Relaxed structures from a DFT study of C on Al's site next to interstitial H in Al2O3 (R-3c)

They can include metastable forms, forms that only their symmetry keeps from distorting, and reference structures, such as a clean host or a free molecule. Many lattices were held, and may come from another functional. Learned potentials proposed many of the starting structures, and made any amorphous part.

A supercell with the defect (75 Al, 1 C, 1 H and 114 O atoms, charge +1, net moment 1 μB), relaxed in HSE06:
191
Lattice="4.7596 10.9917 -4.3321 7.1393 -9.6178 -4.3321 -11.8989 -1.374 -4.3321" pbc="T T T"
Al 0.004 -0.011 -11.075
Al -0.011 -2.757 -10.558
Al -2.376 1.36 -10.598
Al 2.376 1.383 -10.591
O -0.732 -1.259 -9.755
O 1.454 0 -9.762
O -0.731 1.273 -9.75
O 1.636 2.866 -9.751
O -3.12 -5.392 -9.74
O -0.938 -4.126 -9.739
O -3.12 -2.86 -9.743
O 1.646 -2.861 -9.745
O 4.034 -1.247 -9.734
O -3.3 0.007 -9.746
O 6.219 0.007 -9.743
O 4.024 1.271 -9.743
O -3.103 2.887 -9.746
O -0.997 4.167 -9.73
O -3.367 5.468 -9.677
C -4.733 5.524 -9.443
Al -4.768 -5.505 -8.906
Al -0.009 -5.498 -8.896
Al -2.381 -1.375 -8.902
Al 2.377 -1.367 -8.901
Al 7.137 -1.374 -8.9
Al -0.002 2.747 -8.899
Al 4.738 2.749 -8.906
Al -2.373 6.928 -8.852
Al -4.707 2.717 -8.837
Al -4.751 -8.256 -8.433
Al -2.39 -4.124 -8.411
Al 2.377 -4.119 -8.41
Al -4.758 -0.007 -8.422
Al 0.001 0.006 -8.422
Al 4.76 0.006 -8.411
Al 9.513 -0.007 -8.423
Al -2.355 4.088 -8.35
Al 2.366 4.129 -8.43
Al -4.731 8.282 -8.378
O -3.834 -9.635 -7.594
O -6.402 -8.372 -7.583
O -1.661 -8.352 -7.583
O -4.052 -6.765 -7.572
O 0.72 -6.762 -7.59
O -6.252 -5.503 -7.555
O -1.468 -5.503 -7.587
O 3.307 -5.5 -7.593
O -4.05 -4.238 -7.576
O 0.722 -4.237 -7.59
O 5.49 -4.237 -7.582
O -6.407 -2.624 -7.592
O -1.659 -2.629 -7.589
O 3.108 -2.631 -7.592
O 7.862 -2.639 -7.578
O -3.839 -1.371 -7.582
O 0.919 -1.364 -7.595
O 5.687 -1.373 -7.585
O 10.433 -1.383 -7.573
O -6.406 -0.097 -7.587
O -1.649 -0.111 -7.582
O 3.106 -0.097 -7.587
O 7.869 -0.113 -7.58
O -4.022 1.48 -7.569
O 0.736 1.492 -7.582
O 5.491 1.508 -7.579
O 10.255 1.474 -7.585
O -1.449 2.728 -7.568
O 8.068 2.734 -7.594
O -6.199 2.777 -7.606
O 3.31 2.776 -7.574
O 0.71 4.015 -7.593
O 5.522 4.052 -7.556
O -1.674 5.614 -7.59
O 3.077 5.614 -7.587
O 0.904 6.871 -7.583
O -6.4 8.102 -7.597
O -1.647 8.144 -7.569
O -4.017 9.746 -7.573
O -3.997 3.988 -7.533
O -6.443 5.58 -7.548
O -3.832 6.913 -7.529
H 7.28 5.62 -6.853
Al -7.109 -6.907 -6.756
Al 2.373 -6.858 -6.77
Al 4.745 5.588 -6.83
Al -2.388 -6.863 -6.744
Al 4.751 -2.751 -6.742
Al -4.772 -2.739 -6.745
Al 0 -2.744 -6.749
Al 9.495 -2.745 -6.717
Al -7.135 1.38 -6.744
Al -2.371 1.354 -6.716
Al 2.393 1.383 -6.739
Al 7.144 1.374 -6.743
Al -4.761 5.499 -6.715
Al -0.006 5.5 -6.736
Al -2.37 9.634 -6.721
Al 2.386 -9.623 -6.266
Al -4.773 -5.479 -6.259
Al 4.753 -5.496 -6.254
Al -7.146 -1.372 -6.27
Al -2.383 -1.38 -6.257
Al 2.382 -1.37 -6.261
Al 7.128 -1.373 -6.256
Al -9.53 2.741 -6.254
Al 4.78 2.781 -6.256
Al 2.368 6.872 -6.266
Al 0.005 -5.485 -6.248
Al -4.748 2.748 -6.215
Al 0.009 2.743 -6.249
Al -2.384 6.882 -6.219
O -0.774 -4.001 -5.463
O 1.436 -2.73 -5.457
O 4.054 -1.459 -5.466
O 4.042 -9.743 -5.421
O 6.426 -8.155 -5.418
O 1.633 -8.147 -5.426
O -0.929 -6.861 -5.409
O 3.843 -6.894 -5.426
O -3.131 -5.609 -5.418
O 1.667 -5.618 -5.432
O 6.408 -5.621 -5.408
O -5.524 -4.013 -5.411
O 4.023 -4.027 -5.419
O -8.074 -2.761 -5.411
O 6.215 -2.755 -5.41
O -3.324 -2.75 -5.421
O -10.238 -1.584 -5.403
O -5.499 -1.484 -5.416
O -0.738 -1.479 -5.413
O -7.876 0.109 -5.421
O -3.108 0.107 -5.411
O 1.66 0.118 -5.412
O 6.414 0.132 -5.421
O -10.438 1.355 -5.42
O -5.685 1.376 -5.421
O -0.912 1.37 -5.406
O 3.848 1.4 -5.418
O -7.867 2.637 -5.431
O -3.098 2.626 -5.402
O 1.664 2.648 -5.421
O 6.431 2.679 -5.412
O -5.49 4.232 -5.409
O -0.73 4.234 -5.422
O 4.111 4.297 -5.409
O -3.302 5.497 -5.409
O 1.463 5.493 -5.417
O 6.477 5.721 -5.406
O 4.058 6.749 -5.417
O -0.728 6.755 -5.414
O 1.654 8.349 -5.411
O 3.861 9.585 -5.412
O 6.51 8.09 -5.348
Al 4.775 -8.262 -4.586
Al -2.394 -4.119 -4.588
Al -9.519 -0.018 -4.581
Al -4.763 0 -4.575
Al 0.011 -0.008 -4.571
Al 4.759 0.007 -4.587
Al -2.376 4.12 -4.564
Al 2.383 4.124 -4.577
Al 2.344 -4.055 -4.503
Al 4.723 8.218 -4.527
Al 2.364 -6.941 -4.183
Al -0.018 -2.753 -4.117
Al -4.757 -2.738 -4.091
Al 4.754 -2.741 -4.116
Al -7.15 1.372 -4.092
Al -2.372 1.365 -4.078
Al 2.39 1.372 -4.092
Al 0 5.491 -4.084
Al 4.692 5.496 -4.038
O 0.847 -4.143 -3.391
O 3.139 -2.806 -3.382
O 3.129 -5.488 -3.284
O -1.669 -2.865 -3.255
O -6.218 0.003 -3.253
O 3.312 0.004 -3.253
O -4.032 1.26 -3.251
O 3.12 2.873 -3.265
O -4.031 -1.26 -3.249
O 0.744 -1.3 -3.226
O -1.444 -0.013 -3.243
O 0.745 1.245 -3.241
O -1.647 2.853 -3.246
O 0.919 4.11 -3.248
O 3.077 5.387 -3.24
Al 2.442 -1.46 -2.482
Al -2.376 -1.381 -2.412
Al -0.002 2.73 -2.411
Al 0.024 -0.035 -1.929
